Relaxed structures: P-3m1 PdTe2(0001) on I-4 Ni3P(110)

9 cells of PdTe2(0001) on 5 of Ni3P(110), with [1-210] along [1-15]; the film is strained by +2.8% and +2.4% in the plane and −3.3% along its normal. The learned potential PET-MAD placed the film on the substrate, for up to three pairs of terminations. DFT then relaxed up to 6 Å on each side of the interface, with the rest of the substrate held and the rest of the film rigid, and the same atoms of each slab alone.

The interface (120 Ni, 40 P, 27 Pd and 54 Te atoms), relaxed in r2SCAN+rVV10:
241
Lattice="-10.7924 -6.2539 0 10.7924 -6.2539 0 0 0 40.32" pbc="T T F"
Ni -5.281 -7.144 7.348
Ni -0.964 -7.144 7.348
Ni 3.353 -7.144 7.348
Ni 7.67 -7.144 7.348
Ni 1.195 -0.89 7.348
Ni -4.296 -9.553 7.392
Ni 0.021 -9.553 7.392
Ni 4.338 -9.553 7.392
Ni -2.138 -3.299 7.392
Ni 2.179 -3.299 7.392
P -7.447 -7.773 7.519
P -3.13 -7.773 7.519
P 1.187 -7.773 7.519
P 5.504 -7.773 7.519
P -0.972 -1.519 7.519
Ni -1.056 -11.846 7.628
Ni -7.531 -5.592 7.628
Ni -3.214 -5.592 7.628
Ni 1.103 -5.592 7.628
Ni 5.42 -5.592 7.628
P 1.118 -11.307 7.942
P -5.357 -5.053 7.942
P -1.04 -5.053 7.942
P 3.277 -5.053 7.942
P 7.594 -5.053 7.942
Ni -2.061 -9.475 8.422
Ni 2.256 -9.475 8.422
Ni -4.22 -3.221 8.422
Ni 0.097 -3.221 8.422
Ni 4.414 -3.221 8.422
Ni -6.467 -6.922 9.416
Ni -2.15 -6.922 9.416
Ni 2.167 -6.922 9.416
Ni 6.484 -6.922 9.416
Ni 0.008 -0.668 9.416
Ni -4.333 -8.184 9.475
Ni -0.016 -8.184 9.475
Ni 4.301 -8.184 9.475
Ni -2.175 -1.93 9.475
Ni 2.142 -1.93 9.475
Ni -0.011 -10.575 9.779
Ni -6.486 -4.321 9.779
Ni -2.169 -4.321 9.779
Ni 2.148 -4.321 9.779
Ni 6.465 -4.321 9.779
Ni -8.648 -5.547 9.907
Ni -4.331 -5.547 9.907
Ni -0.014 -5.547 9.907
Ni 4.303 -5.547 9.907
Ni 8.62 -5.547 9.907
Ni -2.116 -9.167 10.808
Ni 2.201 -9.167 10.808
Ni -4.275 -2.913 10.808
Ni 0.042 -2.913 10.808
Ni 4.359 -2.913 10.808
P -7.64 -7.287 11.139
P -3.323 -7.287 11.139
P 0.994 -7.287 11.139
P 5.311 -7.287 11.139
P -1.164 -1.033 11.139
P 1.157 -10.866 11.67
Ni -5.475 -6.886 11.717
Ni -1.158 -6.886 11.717
Ni 3.159 -6.886 11.717
Ni 7.476 -6.886 11.717
P -5.318 -4.612 11.67
P -1.001 -4.612 11.67
P 3.316 -4.612 11.67
P 7.633 -4.612 11.67
Ni 1 -0.632 11.717
Ni -4.338 -9.055 12.036
Ni -0.021 -9.055 12.036
Ni 4.296 -9.055 12.036
Ni -2.18 -2.801 12.036
Ni 2.137 -2.801 12.036
Ni -0.979 -11.463 12.094
Ni -7.454 -5.209 12.094
Ni -3.137 -5.209 12.094
Ni 1.18 -5.209 12.094
Ni 5.497 -5.209 12.094
Ni -2.166 -9.68 13.428
Ni 2.137 -9.677 13.415
Ni -7.438 -7.298 13.4
Ni -3.135 -7.285 13.412
Ni 1.162 -7.281 13.412
Ni 5.51 -7.295 13.404
Ni -4.318 -3.429 13.423
Ni -0.019 -3.422 13.408
Ni 4.321 -3.428 13.41
Ni -0.991 -1.028 13.412
Ni 0.985 -11.834 13.777
P -5.298 -7.879 13.819
P -0.996 -7.873 13.827
P 3.317 -7.872 13.796
P 7.639 -7.874 13.834
Ni -5.461 -5.594 13.773
Ni -1.173 -5.59 13.787
Ni 3.148 -5.58 13.761
Ni 7.487 -5.593 13.775
P 1.161 -1.613 13.802
P -7.614 -5.178 14.331
P 0.994 -5.177 14.338
P 5.336 -5.187 14.336
P -1.143 -11.439 14.359
P -3.31 -5.179 14.371
Ni -4.266 -9.563 14.736
Ni 0.037 -9.552 14.744
Ni 4.372 -9.56 14.681
Ni -2.113 -3.31 14.711
Ni 2.209 -3.31 14.664
Ni -8.601 -6.891 15.548
Ni 4.316 -6.919 15.542
Ni -4.292 -6.935 15.593
Ni 0.008 -6.912 15.605
Ni 8.642 -6.935 15.608
Ni -6.489 -8.158 15.693
Ni -2.158 -8.173 15.716
Ni 2.12 -8.167 15.668
Ni 6.452 -8.175 15.721
Ni -0.011 -1.885 15.675
Ni -2.232 -10.547 16.001
Ni 2.088 -10.524 15.965
Ni -4.379 -4.282 16.045
Ni -0.078 -4.264 15.988
Ni 4.271 -4.285 15.976
Ni 6.488 -5.603 16.11
Ni -6.46 -5.546 16.103
Ni 2.153 -5.54 16.104
Ni 0.006 -11.8 16.157
Ni -2.176 -5.585 16.162
Ni 4.36 -9.076 17.048
Ni 2.258 -2.792 17.006
Ni -2.143 -2.919 17.105
Ni -4.116 -9.136 17.165
Ni 0.102 -9.104 17.167
P 3.109 -7.211 17.38
P 1.083 -0.959 17.422
P -5.42 -7.317 17.456
P -1.133 -7.293 17.48
P 7.519 -7.345 17.501
P -1.11 -10.871 17.828
P 5.491 -4.608 17.799
P -7.532 -4.535 17.774
P 1.163 -4.51 17.794
P -3.237 -4.644 17.893
Ni 5.319 -6.807 17.956
Ni 9.695 -6.794 18.04
Ni -7.578 -6.745 18.005
Ni -3.284 -6.835 18.068
Ni 1.012 -6.689 18.06
Ni 0.018 -2.741 18.124
Ni -1.006 -5.178 18.233
Ni 3.272 -5.158 18.241
Ni 4.332 -2.841 18.155
Ni 1.138 -11.404 18.32
Ni -5.42 -5.252 18.293
Ni 7.588 -5.257 18.266
Ni 2.259 -8.963 18.448
Ni -4.379 -2.825 18.407
Ni -1.97 -9.012 18.627
Te 4.292 -8.086 19.94
Te 0.339 -9.614 20.044
Te -0.088 -1.574 20.338
Te -3.422 -7.791 20.417
Te -6.981 -5.972 20.408
Te 3.648 -3.767 20.409
Te 0.066 -5.704 20.504
Te 7.345 -5.671 20.674
Te -3.475 -3.562 20.661
Pd -9.486 -5.721 21.526
Pd 1.276 -7.766 21.726
Pd -2.294 -9.866 21.815
Pd -5.867 -7.941 21.8
Pd -2.292 -5.764 21.842
Pd 4.907 -5.784 21.771
Pd -5.848 -3.731 21.8
Pd 1.277 -3.638 21.754
Pd -2.292 -1.535 21.892
Te 2.467 -9.883 22.874
Te -0.979 -11.889 23.014
Te 2.472 -1.579 23.046
Te -1.139 -7.861 23.148
Te 2.547 -5.827 23.051
Te 6.03 -7.83 23.157
Te -4.71 -5.804 23.173
Te -1.064 -3.657 23.164
Te 6.039 -3.666 23.217
Te 0.147 -9.927 25.441
Te -3.451 -7.842 25.441
Te 3.744 -7.842 25.441
Te -7.048 -5.757 25.441
Te 0.147 -5.757 25.441
Te 7.342 -5.757 25.441
Te -3.451 -3.673 25.441
Te 3.744 -3.673 25.441
Te 0.147 -1.588 25.441
Pd -2.253 -9.924 26.749
Pd -5.851 -7.84 26.749
Pd 1.345 -7.84 26.749
Pd -9.448 -5.755 26.749
Pd -2.253 -5.755 26.749
Pd 4.942 -5.755 26.749
Pd -5.851 -3.67 26.749
Pd 1.345 -3.67 26.749
Pd -2.253 -1.586 26.749
Te 2.54 -9.924 28.055
Te -1.057 -7.839 28.055
Te 6.138 -7.839 28.055
Te -4.655 -5.755 28.055
Te 2.54 -5.755 28.055
Te 9.735 -5.755 28.055
Te -1.057 -3.67 28.055
Te 6.138 -3.67 28.055
Te 2.54 -1.585 28.055
Te 0.135 -9.923 30.443
Te -3.462 -7.838 30.443
Te 3.733 -7.838 30.443
Te -7.06 -5.753 30.443
Te 0.135 -5.753 30.443
Te 7.33 -5.753 30.443
Te -3.462 -3.669 30.443
Te 3.733 -3.669 30.443
Te 0.135 -1.584 30.443
Pd -2.267 -9.921 31.732
Pd -5.864 -7.836 31.732
Pd 1.331 -7.836 31.732
Pd -9.462 -5.752 31.732
Pd -2.267 -5.752 31.732
Pd 4.928 -5.752 31.732
Pd -5.864 -3.667 31.732
Pd 1.331 -3.667 31.732
Pd -2.267 -1.583 31.732
Te 2.526 -9.922 33.032
Te -1.071 -7.838 33.032
Te 6.124 -7.838 33.032
Te -4.669 -5.753 33.032
Te 2.526 -5.753 33.032
Te 9.721 -5.753 33.032
Te -1.071 -3.668 33.032
Te 6.124 -3.668 33.032
Te 2.526 -1.583 33.032

The strained slab of P-3m1 PdTe2(0001) alone (27 Pd and 54 Te atoms), relaxed in r2SCAN+rVV10:
81
Lattice="-10.7924 -6.2539 0 10.7924 -6.2539 0 0 0 25.6" pbc="T T F"
Te 0.156 -9.919 6.517
Te -3.441 -7.834 6.517
Te 3.754 -7.834 6.517
Te -7.039 -5.749 6.517
Te 0.156 -5.749 6.517
Te 7.351 -5.749 6.517
Te -3.441 -3.665 6.517
Te 3.754 -3.665 6.517
Te 0.156 -1.58 6.517
Pd -2.248 -9.918 7.819
Pd -5.845 -7.834 7.819
Pd 1.35 -7.834 7.819
Pd -9.443 -5.749 7.819
Pd -2.248 -5.749 7.819
Pd 4.947 -5.749 7.819
Pd -5.845 -3.665 7.819
Pd 1.35 -3.665 7.819
Pd -2.248 -1.58 7.819
Te 2.554 -9.918 9.121
Te -1.044 -7.834 9.121
Te 6.151 -7.834 9.121
Te -4.641 -5.749 9.121
Te 2.554 -5.749 9.121
Te 9.748 -5.749 9.121
Te -1.044 -3.664 9.121
Te 6.151 -3.664 9.121
Te 2.554 -1.579 9.121
Te 0.144 -9.921 11.492
Te -3.454 -7.836 11.492
Te 3.741 -7.836 11.492
Te -7.051 -5.752 11.492
Te 0.144 -5.752 11.492
Te 7.339 -5.752 11.492
Te -3.454 -3.667 11.492
Te 3.741 -3.667 11.492
Te 0.144 -1.582 11.492
Pd -2.256 -9.919 12.8
Pd -5.853 -7.834 12.8
Pd 1.342 -7.834 12.8
Pd -9.451 -5.749 12.8
Pd -2.256 -5.749 12.8
Pd 4.939 -5.749 12.8
Pd -5.853 -3.665 12.8
Pd 1.342 -3.665 12.8
Pd -2.256 -1.58 12.8
Te 2.537 -9.918 14.106
Te -1.06 -7.834 14.106
Te 6.135 -7.834 14.106
Te -4.658 -5.749 14.106
Te 2.537 -5.749 14.106
Te 9.732 -5.749 14.106
Te -1.06 -3.665 14.106
Te 6.135 -3.665 14.106
Te 2.537 -1.58 14.106
Te 0.132 -9.917 16.494
Te -3.465 -7.833 16.494
Te 3.73 -7.833 16.494
Te -7.063 -5.748 16.494
Te 0.132 -5.748 16.494
Te 7.327 -5.748 16.494
Te -3.465 -3.663 16.494
Te 3.73 -3.663 16.494
Te 0.132 -1.579 16.494
Pd -2.27 -9.916 17.783
Pd -5.867 -7.831 17.783
Pd 1.328 -7.831 17.783
Pd -9.465 -5.746 17.783
Pd -2.27 -5.746 17.783
Pd 4.925 -5.746 17.783
Pd -5.867 -3.662 17.783
Pd 1.328 -3.662 17.783
Pd -2.27 -1.577 17.783
Te 2.523 -9.917 19.083
Te -1.074 -7.832 19.083
Te 6.121 -7.832 19.083
Te -4.672 -5.747 19.083
Te 2.523 -5.747 19.083
Te 9.718 -5.747 19.083
Te -1.074 -3.663 19.083
Te 6.121 -3.663 19.083
Te 2.523 -1.578 19.083
